Relaxed point defects in PtZn4O6 (Immm)

Each is one defect in a periodic cell, named by the atoms that it adds and removes. Nearby atoms may have rearranged, and its site needn't be the most stable one. Unless it was free, the lattice is the bulk crystal's, which may come from another functional.

One interstitial Pt atom (O48Pt9Zn32, charge +2), loosely relaxed in r2SCAN:
89
Lattice="-6.0508 -6.105 0 6.0508 -6.105 0 -3.0254 -3.0525 12.8335" pbc="T T T"
Pt 0.041 -6.199 0.043
Pt -0.055 -9.289 0.09
O 1.297 -7.789 0.132
O -1.318 -7.688 0.077
Zn 3.167 -4.565 1.05
Zn 4.183 -7.539 1.795
O -6.045 -6.642 1.849
Zn -4.313 -4.605 1.986
O 0.041 -3.321 2
Zn -4.446 -7.744 2.052
Zn -1.694 -7.556 2.129
O -0.112 -6.34 2.063
Zn -1.606 -4.589 2.108
O 0.013 -9.694 2.222
O -2.992 -9.07 2.217
O 3.026 -9.09 2.221
Zn 1.47 -7.664 2.167
O 2.731 -6.087 2.222
O -3.037 -6.01 2.34
Zn 1.049 -4.885 2.665
Pt -0.702 -11.49 3.164
O 4.612 -7.339 4.103
O -4.455 -7.751 4.207
Pt -2.971 -9.116 4.283
Pt 3.137 -8.982 4.254
O -1.572 -7.679 4.26
O 1.579 -7.691 4.255
Zn -3.12 -6.067 4.333
Zn 2.92 -6.08 4.348
O -1.412 -4.221 4.259
O 1.781 -10.402 4.41
Zn 0.072 -8.976 4.416
O 1.661 -4.446 4.434
Zn -0.016 -2.772 4.357
O -1.431 -10.344 4.602
O -2.988 -9.048 6.285
O 3.164 -9.002 6.258
O -2.967 -6.049 6.336
O -2.984 -12.176 6.389
Zn -1.442 -7.532 6.409
Zn -1.443 -4.522 6.363
Zn -1.466 -13.619 6.503
Zn -4.498 -10.6 6.494
Zn 1.584 -10.596 6.483
O -6.006 -9.025 6.483
Zn -4.47 -7.566 6.493
Zn 1.596 -7.582 6.534
O 0.052 -6.028 6.535
Zn -1.508 -10.617 6.573
O 0.103 -9.039 6.553
O -5.987 -6.046 6.565
Zn -6.037 -9.131 8.53
Zn -2.973 -6.072 8.532
O -4.532 -4.69 8.546
O -1.417 -4.677 8.512
O -1.426 -13.559 8.622
Zn -2.986 -12.163 8.599
O -4.546 -10.776 8.564
O -1.43 -10.797 8.591
Zn -0.023 -9.131 8.556
O -4.541 -7.467 8.592
O -1.418 -7.466 8.551
O 1.526 -7.442 8.605
Pt -6.004 -6.08 8.589
Pt 0.045 -6.068 8.559
O -5.995 -9.186 10.531
O 0.032 -9.214 10.541
Zn 1.508 -10.662 10.628
Zn -1.428 -7.717 10.641
Zn 1.499 -7.723 10.621
O -6.027 -6.136 10.612
O 0.04 -6.128 10.582
Zn -1.403 -4.541 10.646
Zn -4.576 -10.636 10.745
Zn -7.431 -7.703 10.721
Zn -4.546 -7.723 10.694
Zn -1.394 -10.674 10.8
O -2.975 -6.093 10.761
O -2.968 -3.006 10.752
O -3.009 -12.102 10.922
O -2.953 -9.169 10.874
O 1.654 -7.752 12.685
O -4.324 -4.709 12.704
O -1.663 -4.639 12.739
Pt -3.023 -3.169 12.748
O -1.733 -13.833 12.805
O -4.282 -7.714 12.815
O -1.611 -7.716 12.772
Pt -2.955 -6.204 12.795

One interstitial Pt atom (O48Pt9Zn32, charge +3, atomic moments summing to 0.9 μB), loosely relaxed in r2SCAN:
89
Lattice="-6.0508 -6.105 0 6.0508 -6.105 0 -3.0254 -3.0525 12.8335" pbc="T T T"
Pt -0.008 -3.051 0.03
O -1.27 -10.723 0.104
Pt -5.97 -6.1 0.143
O -1.266 -1.486 0.143
Zn -3.145 -7.712 1.051
Zn -3.182 -4.504 1.067
Zn 1.866 -7.574 1.882
Zn 1.846 -4.63 1.93
O 0.022 -9.106 1.983
O 0.351 -6.118 1.98
O 0.004 -3.126 2.031
O -2.466 -6.113 2.087
O -2.923 -9.266 2.215
O 3.112 -9.052 2.211
O -6.02 -6.108 2.239
Zn -1.362 -10.707 2.281
O 3.189 -6.102 2.348
Zn -1.379 -1.498 2.295
Zn -0.967 -7.535 2.419
Zn -0.997 -4.708 2.4
Pt -4.829 -6.104 3.878
O 1.306 -10.323 4.121
O -4.741 -7.99 4.122
Pt 2.939 -9.176 4.23
Pt -3.105 -9.138 4.232
Zn -2.41 -6.116 4.226
O -1.564 -7.807 4.324
O 1.535 -7.75 4.322
Zn 2.859 -6.1 4.3
O 1.538 -4.458 4.309
O -1.574 -4.412 4.321
O -1.635 -10.478 4.386
Zn -0.075 -3.139 4.43
O -1.64 -1.732 4.377
Zn -0.076 -9.079 4.464
O -3.708 -6.107 5.709
O 2.939 -9.235 6.251
O -3.119 -9.08 6.255
Zn 1.426 -7.604 6.433
Zn 4.414 -7.585 6.427
O 2.848 -6.096 6.365
Zn 1.437 -4.581 6.442
Zn -1.629 -10.714 6.464
Zn 1.429 -10.648 6.549
O -6.084 -9.168 6.544
Zn -4.643 -7.672 6.545
O -0.358 -6.124 6.536
O -0.216 -12.212 6.6
O -0.036 -9.162 6.569
Zn -1.603 -7.792 6.614
Zn -1.591 -4.456 6.552
O -4.716 -10.835 8.527
O 1.335 -7.495 8.53
O -1.561 -13.618 8.554
Zn -3.145 -12.236 8.566
Pt -0.108 -12.207 8.599
O -1.581 -10.825 8.577
Zn 0.074 -9.176 8.597
Zn -6.111 -9.15 8.566
O -4.668 -7.472 8.579
O -1.643 -7.461 8.603
Pt -0.144 -6.113 8.557
O -4.671 -4.73 8.581
O -1.614 -4.724 8.569
Zn -3.162 -6.074 8.79
O -6.17 -9.167 10.544
Zn -1.591 -13.813 10.623
O -0.003 -12.201 10.635
Zn -4.662 -10.646 10.642
Zn -1.566 -10.626 10.627
O -0.091 -9.151 10.558
O -0.004 -6.119 10.579
Zn -4.712 -7.697 10.716
Zn -1.526 -7.689 10.688
Zn -1.55 -4.51 10.682
O -3.056 -12.256 10.757
O -3.196 -9.148 10.815
Zn 1.361 -7.676 10.817
O -3.023 -6.05 10.828
Zn 1.294 -10.623 10.931
O 2.912 -9.166 10.984
O -1.66 -13.706 12.74
O -1.752 -10.651 12.715
Pt -3.034 -12.221 12.814
O -4.409 -10.732 12.766
Pt -3.081 -9.158 12.808
O -1.748 -7.663 12.757
O -4.412 -7.585 12.807
O -1.662 -4.615 12.781

One interstitial Pt atom (O48Pt9Zn32, charge +1, atomic moments summing to 0.9 μB), loosely relaxed in r2SCAN:
89
Lattice="-6.0508 -6.105 0 6.0508 -6.105 0 -3.0254 -3.0525 12.8335" pbc="T T T"
O 1.314 -10.736 0.005
O 1.338 -7.712 0.004
Pt 0.06 -6.146 0.01
Zn 3.297 -4.606 1.16
Zn 4.271 -7.598 1.919
O -6.041 -6.613 1.872
O 0.102 -9.217 2.044
O -0.138 -6.27 2.025
O 0.012 -3.294 2.035
Zn -4.394 -7.674 2.063
Zn 1.464 -7.685 2.143
Zn -1.605 -7.621 2.128
Zn -4.431 -4.585 2.096
Zn -1.659 -4.63 2.058
O -2.991 -9.068 2.235
O 2.72 -6.144 2.243
O -2.999 -3.025 2.245
O -3.079 -6.044 2.317
Zn 1.071 -4.87 2.619
Pt -0.688 -11.42 3.172
O -4.495 -7.759 4.226
O 4.501 -7.611 4.242
Pt -2.993 -9.108 4.299
Pt 3.08 -9.084 4.286
O -1.586 -7.675 4.284
O 1.588 -7.712 4.319
Zn -3.054 -6.053 4.325
Zn 2.994 -6.103 4.326
O -1.485 -4.35 4.278
Zn -0.027 -2.881 4.321
O 1.661 -10.486 4.364
Zn 0.059 -8.975 4.439
O 1.648 -4.455 4.417
O -1.458 -10.322 4.624
O -3.026 -9.063 6.301
O -2.958 -2.989 6.294
Zn -1.477 -13.667 6.445
O -2.981 -12.182 6.382
Zn -4.508 -7.578 6.436
Zn -1.481 -7.563 6.441
O -2.987 -6.07 6.354
Zn -1.47 -4.537 6.403
Zn -4.514 -10.637 6.48
Zn 1.552 -10.632 6.456
O -6.024 -9.079 6.476
Zn 1.581 -7.579 6.492
O 0.028 -6.049 6.544
Zn -1.524 -10.617 6.59
O 0.066 -9.057 6.566
O -5.997 -6.061 6.561
Zn -6.04 -9.126 8.513
Zn -2.984 -6.081 8.535
O -1.421 -4.683 8.542
O -1.419 -13.582 8.579
Zn -2.988 -12.194 8.591
O -4.551 -10.786 8.554
O -1.429 -10.804 8.598
Zn 0.025 -9.133 8.558
O -4.543 -7.474 8.577
O -1.427 -7.47 8.574
O 1.507 -7.463 8.578
Pt -6.006 -6.092 8.581
Pt 0.036 -6.077 8.564
O -4.539 -4.698 8.562
O -5.981 -9.169 10.516
O 0.063 -9.196 10.539
Zn 1.521 -7.706 10.624
O -6.015 -6.14 10.604
O 0.041 -6.119 10.586
Zn -1.385 -10.654 10.745
Zn 1.524 -10.65 10.654
Zn -4.552 -10.617 10.696
Zn -7.421 -7.692 10.722
Zn -4.524 -7.7 10.688
Zn -1.386 -7.689 10.69
Zn -1.393 -4.521 10.673
O -3.016 -12.145 10.797
O -2.921 -9.122 10.843
O -2.962 -6.057 10.789
O -2.943 -2.977 10.767
O -4.36 -13.798 12.696
O -4.312 -4.676 12.735
Pt -3.034 -12.257 12.83
O -4.316 -10.687 12.817
O -4.277 -7.674 12.808
O -1.58 -7.675 12.822
Pt -2.944 -6.17 12.827
O -1.653 -4.608 12.764
Pt -3.01 -3.128 12.774

O in place of one Zn atom (O49Pt8Zn31, charge -2), loosely relaxed in r2SCAN:
88
Lattice="-6.0508 -6.105 0 6.0508 -6.105 0 -3.0254 -3.0525 12.8335" pbc="T T T"
Pt 0.073 -9.119 0.036
Pt 0.016 -6.089 0.014
Pt 0.009 -3.057 0.001
Zn -2.991 -4.61 1.221
Zn -1.974 -10.692 1.709
O -6.001 -6.399 1.934
O -0.058 -8.749 2.035
O 0.16 -6.041 2.004
O 0.114 -2.918 2.029
Zn -4.321 -7.651 2.103
Zn 4.461 -7.685 2.112
O 3.026 -9.07 2.247
Zn 1.597 -7.548 2.207
O -3.113 -9.275 2.319
O -2.968 -6.235 2.251
O 3.067 -6.153 2.293
Zn 1.38 -4.58 2.304
Zn -1.337 -7.268 2.411
O -0.233 -11.19 2.466
Zn 0.006 -9.663 3.834
Zn -3.137 -5.983 4.236
Zn -0.052 -3.106 4.245
Pt -3.017 -9.165 4.348
O -1.468 -7.882 4.329
O -4.435 -7.72 4.275
O 1.692 -7.673 4.299
Zn 3.182 -6.103 4.305
Pt -2.994 -3.051 4.296
O -1.501 -1.674 4.286
O -1.59 -4.503 4.415
O 1.521 -4.404 4.37
O 1.623 -10.536 4.499
O -1.64 -10.595 4.55
Zn -1.433 -7.619 6.33
Zn 1.479 -7.629 6.309
O -2.972 -3.008 6.317
Zn -4.51 -10.681 6.434
O -3.02 -9.108 6.362
Zn -7.546 -7.617 6.419
Zn -4.528 -7.605 6.361
O -2.995 -6.151 6.389
O 3.016 -6.117 6.423
Zn -1.505 -4.592 6.415
Zn -1.48 -10.604 6.533
Zn 1.526 -10.615 6.496
O -6.013 -9.136 6.506
O 0.042 -9.118 6.638
O -6.035 -6.125 6.581
O 0.032 -6.107 6.58
Zn -3.002 -12.242 8.513
Zn -6.004 -9.154 8.503
Zn -2.99 -6.165 8.486
O -1.433 -4.716 8.543
O -1.421 -13.606 8.58
O -4.555 -10.817 8.589
O -1.442 -10.831 8.6
Zn 0.012 -9.114 8.579
O -4.57 -7.511 8.588
O -1.433 -7.49 8.628
O 1.501 -7.49 8.633
Pt -6.014 -6.111 8.591
Pt 0.037 -6.108 8.591
O -4.531 -4.735 8.584
O -6.034 -9.161 10.513
O 0.036 -9.153 10.554
O -5.995 -6.084 10.615
O 0.034 -6.095 10.612
Zn -4.571 -10.635 10.712
Zn -1.424 -10.625 10.717
Zn 1.501 -10.628 10.688
Zn -7.459 -7.67 10.691
Zn -4.545 -7.704 10.674
Zn -1.423 -7.676 10.743
Zn 1.526 -7.68 10.687
Zn -1.436 -4.535 10.653
O -2.918 -12.254 10.817
O -3.015 -9.168 10.817
O -3.006 -6.126 10.79
O -2.958 -3.045 10.782
O -4.246 -13.744 12.73
O -1.578 -13.737 12.8
O -4.298 -10.697 12.756
O -1.666 -10.633 12.803
Pt -8.977 -9.189 12.798
O -4.393 -7.626 12.783
O -1.691 -7.619 12.825
O -1.65 -4.632 12.768
O -4.302 -4.549 12.771

O in place of one Zn atom (O49Pt8Zn31, charge -4), loosely relaxed in r2SCAN:
88
Lattice="-6.0508 -6.105 0 6.0508 -6.105 0 -3.0254 -3.0525 12.8335" pbc="T T T"
Pt 0.003 -6.099 0.022
Pt -0.052 -3.016 0.039
O 1.299 -4.525 0.064
Zn -3.107 -4.754 1.347
Zn 3.87 -4.679 1.574
O -2.514 -6.557 1.709
O -0.677 -12.055 1.85
O 0.021 -9.07 1.981
Zn -4.253 -7.461 2.023
O 0.142 -6.167 2.016
O 0.125 -2.817 2.06
Zn 4.428 -7.626 2.158
O -3.16 -9.281 2.286
O 3.057 -9.072 2.316
Zn 1.553 -7.676 2.269
O 2.805 -6.126 2.316
Zn 1.277 -4.622 2.337
Zn -1.207 -7.631 2.421
O -4.432 -5.576 2.635
Zn 0.177 -10.694 3.317
Zn -2.989 -5.897 3.906
Zn -0.042 -3.056 4.247
O -1.553 -10.613 4.316
Pt -3.025 -9.158 4.302
O -1.775 -7.563 4.32
Zn 3.074 -6.066 4.296
O -1.519 -1.613 4.298
Pt 3.037 -9.108 4.382
O -4.513 -7.844 4.353
O 1.687 -7.614 4.394
O -1.592 -4.45 4.424
O 1.576 -4.466 4.381
O 1.608 -10.447 4.758
Zn -1.381 -10.597 6.327
O -3 -9.092 6.327
Zn -1.448 -7.552 6.278
Zn -4.446 -7.493 6.345
Zn -1.463 -13.679 6.401
O -2.913 -12.084 6.425
Zn -4.477 -10.612 6.446
O 3.088 -9.006 6.4
Zn 1.426 -7.641 6.36
Zn -1.51 -4.582 6.433
O -6.053 -9.161 6.516
O -6.021 -6.105 6.595
O -2.923 -6.106 6.589
O 0.06 -6.072 6.604
Zn 1.602 -10.542 6.652
O -0.082 -9.048 6.696
Zn -2.979 -12.173 8.472
Zn -6.029 -9.117 8.498
O -1.423 -13.584 8.595
O -4.558 -10.776 8.571
Zn -0.228 -9.096 8.612
O -4.591 -7.497 8.582
O 1.516 -7.439 8.568
Pt -6.026 -6.087 8.607
Zn -2.978 -6.145 8.607
Pt 0.032 -6.066 8.616
O -4.55 -4.705 8.629
O -1.417 -4.67 8.635
O -1.438 -10.795 8.656
O -1.431 -7.443 8.77
O -5.977 -9.126 10.515
O 0.02 -12.18 10.626
Zn -4.515 -10.587 10.645
O 0.068 -9.118 10.571
Zn 1.583 -7.697 10.563
O 0.017 -6.047 10.637
O -2.955 -12.231 10.732
Zn 1.502 -10.606 10.698
Zn -7.447 -7.682 10.697
Zn -4.542 -7.67 10.716
Zn -1.416 -10.604 10.756
O -2.964 -9.104 10.818
O -3.074 -6.109 10.823
Zn -1.366 -4.495 10.764
O -2.895 -3.083 10.766
Zn -1.382 -7.623 10.86
O -4.349 -13.668 12.609
O -4.255 -10.721 12.631
O -1.644 -13.775 12.741
Pt -2.956 -12.201 12.773
O -1.667 -10.656 12.792
Pt 2.968 -9.123 12.796
O -4.388 -7.617 12.814
O -4.407 -4.546 12.754
O -1.766 -4.542 12.818

O in place of one Zn atom (O49Pt8Zn31, charge -1, atomic moments summing to 0.9 μB), loosely relaxed in r2SCAN:
88
Lattice="-6.0508 -6.105 0 6.0508 -6.105 0 -3.0254 -3.0525 12.8335" pbc="T T T"
Pt 0.084 -9.113 0.024
Pt 0.028 -6.082 0.005
O 1.344 -4.551 0.011
Pt 0.021 -3.03 0.01
Zn -2.97 -4.623 1.205
Zn -2.14 -10.726 1.578
O -0.024 -8.803 2.034
O -5.956 -6.256 1.977
O 0.154 -6.074 2.004
O 0.11 -2.84 2.038
Zn -4.299 -7.66 2.11
Zn -1.595 -1.624 2.12
O 3.014 -9.093 2.244
Zn 1.6 -7.558 2.192
O -2.969 -6.244 2.248
O -3.135 -9.286 2.318
O 3.091 -6.203 2.302
Zn -1.346 -7.313 2.372
Zn 1.267 -4.56 2.365
O -0.379 -11.219 2.563
Zn 0.015 -9.517 3.946
Zn -3.106 -5.99 4.239
Pt -3.014 -9.181 4.339
O -1.482 -7.881 4.313
O -4.437 -7.744 4.278
O 1.644 -7.727 4.292
Zn 3.163 -6.12 4.318
Pt -2.996 -3.07 4.292
Zn -0.037 -3.078 4.325
O -1.52 -1.678 4.278
O -1.569 -4.491 4.407
O 1.54 -4.429 4.377
O -1.631 -10.593 4.518
O 1.612 -10.553 4.464
Zn -1.431 -7.617 6.336
Zn 1.487 -7.641 6.327
O -2.984 -3.017 6.305
O -3.011 -9.115 6.351
Zn -7.551 -7.628 6.43
Zn -4.514 -7.601 6.375
O -2.987 -6.144 6.373
O 3.033 -6.121 6.409
Zn -1.498 -4.598 6.415
Zn -4.493 -10.686 6.458
Zn -1.477 -10.627 6.52
Zn 1.531 -10.64 6.479
O -6.008 -9.141 6.504
O 0.032 -9.136 6.598
O -6.029 -6.128 6.573
O 0.043 -6.11 6.571
Zn -2.99 -12.246 8.521
Zn -6.006 -9.155 8.503
Zn -2.982 -6.154 8.488
O -1.427 -4.714 8.549
O -1.418 -13.609 8.579
O -4.546 -10.819 8.585
O -1.434 -10.829 8.595
Zn 0.017 -9.125 8.556
O -4.562 -7.508 8.578
O -1.424 -7.489 8.608
O 1.507 -7.494 8.603
Pt -6.01 -6.111 8.585
Pt 0.039 -6.106 8.583
O -4.529 -4.731 8.579
O -6.018 -9.163 10.515
O 0.047 -9.15 10.542
O -5.995 -6.088 10.611
O 0.038 -6.097 10.608
Zn -4.555 -10.621 10.7
Zn -1.428 -10.616 10.699
Zn 1.494 -10.628 10.687
Zn -7.442 -7.678 10.689
Zn -4.534 -7.695 10.668
Zn -1.419 -7.672 10.73
Zn 1.523 -7.678 10.66
Zn -1.415 -4.538 10.665
O -2.927 -12.248 10.812
O -3.001 -9.15 10.817
O -2.994 -6.117 10.801
O -2.951 -3.058 10.82
O -4.254 -13.723 12.72
O -1.582 -13.729 12.802
O -4.287 -10.688 12.767
O -1.656 -10.629 12.799
Pt -8.986 -9.154 12.814
O -4.372 -7.612 12.781
O -1.653 -4.597 12.803
O -4.301 -4.529 12.799

O in place of one Zn atom (O49Pt8Zn31, charge -3, atomic moments summing to 0.9 μB), loosely relaxed in r2SCAN:
88
Lattice="-6.0508 -6.105 0 6.0508 -6.105 0 -3.0254 -3.0525 12.8335" pbc="T T T"
Pt -0.024 -12.167 0.003
Pt 0 -6.084 0.01
Pt -0.054 -3.001 0.033
O 1.286 -4.515 0.065
O -2.611 -6.659 1.342
Zn -3.005 -4.702 1.297
Zn -2.095 -10.766 1.669
O -0.517 -12.045 1.946
O -0.013 -9.042 2.004
Zn -4.296 -7.559 2.034
O 0.084 -6.144 2.014
O 0.114 -2.816 2.061
Zn 4.424 -7.602 2.15
O -3.16 -9.275 2.294
O 3.045 -9.062 2.294
Zn 1.525 -7.652 2.264
O 2.841 -6.133 2.27
Zn 1.29 -4.63 2.315
Zn -1.282 -7.524 2.443
O -4.064 -5.7 2.677
Zn 0.309 -10.716 3.224
Zn -0.048 -3.078 4.246
O -1.552 -10.632 4.264
Pt -3.02 -9.177 4.302
O -1.774 -7.581 4.317
Zn 3.082 -6.07 4.275
Zn -3.069 -5.952 4.327
O -1.528 -1.641 4.298
Pt 3.03 -9.109 4.355
O -4.516 -7.855 4.393
O 1.692 -7.605 4.364
O 1.576 -4.473 4.368
O -1.594 -4.444 4.452
O 1.557 -10.442 4.691
Zn -1.37 -10.622 6.274
O -2.978 -9.12 6.326
Zn -1.462 -7.593 6.323
Zn 1.426 -7.629 6.342
Zn -1.482 -13.681 6.407
O -2.931 -12.105 6.418
Zn -4.48 -10.642 6.441
O 3.063 -9.031 6.373
Zn -4.493 -7.582 6.414
O -6.032 -9.147 6.545
O -2.973 -6.092 6.482
Zn -1.494 -4.544 6.468
Zn 1.539 -10.516 6.615
O -6.03 -6.094 6.592
O 0.04 -6.082 6.599
O -0.06 -9.071 6.685
Zn -2.985 -12.175 8.475
Zn -6.041 -9.118 8.528
O -1.428 -13.581 8.589
Pt 0.02 -12.183 8.604
O -4.566 -10.781 8.581
Zn -0.2 -9.092 8.606
O -4.579 -7.481 8.574
O 1.502 -7.433 8.59
Zn -2.999 -6.1 8.555
Pt 0.018 -6.067 8.611
O -4.553 -4.698 8.62
O -1.442 -4.671 8.614
O -1.443 -10.795 8.662
O -1.459 -7.434 8.692
O -5.992 -9.114 10.525
O 0.027 -12.174 10.626
Zn -4.526 -10.582 10.643
O 0.054 -9.104 10.569
Zn 1.549 -7.67 10.616
O -0.003 -6.048 10.631
Zn -1.421 -10.605 10.748
Zn 1.496 -10.597 10.699
Zn -7.466 -7.658 10.699
Zn -4.542 -7.654 10.702
O -2.96 -12.235 10.76
O -2.966 -9.094 10.815
Zn -1.407 -7.62 10.825
O -3.066 -6.103 10.823
Zn -1.389 -4.482 10.757
O -2.92 -3.063 10.814
O -4.247 -10.712 12.63
O -4.329 -13.668 12.681
O -1.632 -13.749 12.78
Pt -2.954 -12.188 12.799
O -1.666 -10.637 12.794
O -4.39 -7.604 12.812
O -1.766 -4.553 12.81
O -4.395 -4.514 12.783

O in place of one Pt atom (O49Pt7Zn32, charge -2, atomic moments summing to 1.8 μB), loosely relaxed in r2SCAN:
88
Lattice="-6.0508 -6.105 0 6.0508 -6.105 0 -3.0254 -3.0525 12.8335" pbc="T T T"
Pt 0.009 -9.16 0
O -1.361 -7.677 0.003
O 1.332 -7.629 0.002
Pt -0.022 -6.113 -0.001
O -1.513 -4.753 0.021
O 1.405 -4.75 0.002
Zn 1.585 -4.518 1.926
O -0.015 -9.203 2.04
Zn -4.553 -7.724 1.997
O 0.004 -6.152 2.02
O -6.008 -6.138 2.011
Zn -1.524 -1.634 1.99
Zn -1.543 -10.814 2.135
Zn -1.602 -7.585 2.107
Zn 1.617 -7.521 2.119
Zn -4.4 -4.658 2.087
O -3.034 -9.126 2.257
O 3.016 -9.143 2.273
O -2.957 -6.062 2.332
O 3.04 -6.084 2.306
O -0.026 -3.082 2.298
Zn -1.395 -4.666 2.363
O -1.556 -10.552 4.26
O 1.554 -10.556 4.279
Pt -3.015 -9.158 4.279
Zn 0 -9.153 4.254
Pt 3.009 -9.147 4.295
O -1.553 -7.758 4.278
O 1.552 -7.758 4.264
O -4.446 -7.733 4.327
Zn -3.097 -6.121 4.318
Zn 3.017 -6.097 4.287
O 1.598 -4.463 4.33
Zn 0.019 -3.009 4.295
O -1.612 -1.625 4.328
O -1.602 -4.46 4.384
O -2.994 -9.169 6.294
O 2.999 -9.141 6.312
Zn -4.533 -10.683 6.415
Zn -1.512 -10.681 6.411
Zn 1.5 -10.67 6.417
Zn -4.537 -7.637 6.404
Zn -1.505 -7.631 6.417
Zn 1.514 -7.628 6.42
Zn 4.528 -7.621 6.411
O -3.02 -6.097 6.373
O 3.027 -6.102 6.369
Zn -1.509 -4.58 6.425
O -0.027 -12.192 6.515
O -6.055 -9.151 6.457
O 0 -9.15 6.46
O 0.032 -6.113 6.54
O -4.622 -7.511 8.437
Pt -0.012 -12.2 8.532
Zn -6.107 -9.174 8.515
Zn 0.001 -9.143 8.543
O -1.42 -7.517 8.503
Zn -3 -6.058 8.514
O -4.633 -4.678 8.49
O -1.411 -4.677 8.512
O -1.466 -13.608 8.554
Zn -3.019 -12.203 8.573
O -4.572 -10.808 8.552
O -1.465 -10.807 8.564
O 1.479 -7.494 8.572
Pt 0.016 -6.104 8.555
O 0.03 -9.151 10.523
O -5.961 -9.113 10.501
Zn -4.408 -7.71 10.458
O -3.051 -6.12 10.515
O -0.009 -12.207 10.554
O -0.005 -6.084 10.578
Zn -4.618 -10.636 10.727
Zn -1.413 -10.58 10.712
Zn 1.486 -7.754 10.696
Zn -7.42 -7.72 10.74
O -3.036 -12.205 10.791
O -3.009 -9.179 10.815
Zn -4.553 -4.682 10.834
Zn -1.527 -4.674 10.83
O -2.972 -3.066 10.816
Zn -1.437 -7.57 10.911
O -4.326 -13.721 12.827
O -1.664 -13.726 12.828
O -7.637 -10.483 12.827
O 1.539 -10.334 12.83
Pt -9.051 -9.172 12.829
O -4.099 -6.548 12.818

O in place of one Pt atom (O49Pt7Zn32, charge -4), loosely relaxed in r2SCAN:
88
Lattice="-6.0508 -6.105 0 6.0508 -6.105 0 -3.0254 -3.0525 12.8335" pbc="T T T"
Pt -0.027 -9.199 0.009
O 1.371 -7.763 0.01
O -1.275 -4.742 0.002
O -1.338 -1.44 0.018
Pt 0.049 -6.219 0.068
O 1.633 -5.124 0.444
Zn 1.345 -2.622 1.072
Zn -1.716 -4.369 1.802
Zn -1.958 -7.404 1.918
O -0.244 -12.184 1.998
Zn -1.847 -10.768 1.983
O 0.185 -9.358 2.04
Zn 4.492 -7.584 1.975
Zn 1.569 -7.718 2.124
O -0.1 -6.441 2.062
O -2.991 -9.085 2.216
O 3.128 -8.991 2.322
Zn -4.7 -4.942 2.271
O -0.004 -3.297 2.261
O -2.979 -5.815 2.35
O 2.897 -6.121 2.471
Zn 1.137 -4.991 2.58
Zn -0.049 -9.098 4.149
O -1.578 -10.496 4.249
Zn 0.008 -2.859 4.223
O 1.553 -10.513 4.327
Pt -3.044 -9.099 4.262
Pt 3.021 -9.112 4.335
O 1.507 -7.767 4.311
O -1.602 -7.709 4.259
Zn -2.891 -6.028 4.302
O -4.455 -7.665 4.411
Zn 3.227 -6.09 4.38
O -1.553 -4.37 4.445
O 1.551 -4.395 4.408
O -1.579 -1.611 4.425
O -3.02 -9.135 6.275
O 2.946 -9.106 6.346
O -3.017 -12.174 6.386
Zn -4.567 -10.645 6.414
Zn -1.535 -10.603 6.448
Zn 1.455 -10.642 6.357
Zn -4.559 -7.556 6.385
Zn -1.532 -7.584 6.408
Zn 1.472 -7.577 6.382
O -2.974 -6.046 6.376
Zn -1.548 -13.754 6.535
O -0.08 -12.129 6.529
O -6.081 -9.104 6.544
O -0.078 -9.088 6.476
O 0.009 -6.089 6.494
Zn -1.508 -4.495 6.469
O 1.383 -10.725 8.405
O -4.619 -7.423 8.386
Pt -0.033 -12.144 8.543
O -4.572 -10.761 8.501
Zn 0.057 -9.111 8.526
O 1.454 -7.45 8.54
Zn -3.077 -5.996 8.5
Pt 0.011 -6.039 8.518
O -1.493 -13.548 8.616
Zn -3.05 -12.167 8.632
O -1.505 -10.765 8.602
Zn -5.91 -9.078 8.557
O -1.429 -7.459 8.55
O -1.419 -4.616 8.554
O 0.061 -9.144 10.511
O -5.85 -8.98 10.495
O -3.161 -6.037 10.484
O -0.005 -5.979 10.501
O -0.055 -12.15 10.571
Zn -1.619 -7.591 10.611
Zn -7.42 -7.762 10.745
O -3.177 -12.14 10.803
Zn -1.411 -10.57 10.751
Zn -4.665 -10.54 10.775
Zn 1.381 -7.651 10.757
Zn -1.636 -4.67 10.764
O -2.966 -2.991 10.798
Zn 1.447 -10.682 10.918
O -2.891 -9.142 10.878
Zn -4.536 -7.478 10.948
O -1.303 -6.987 12.471
O -7.556 -10.366 12.683
Pt -3.03 -15.223 12.816
O -4.435 -13.731 12.819
O -1.684 -13.692 12.771
O -4.421 -10.718 12.806
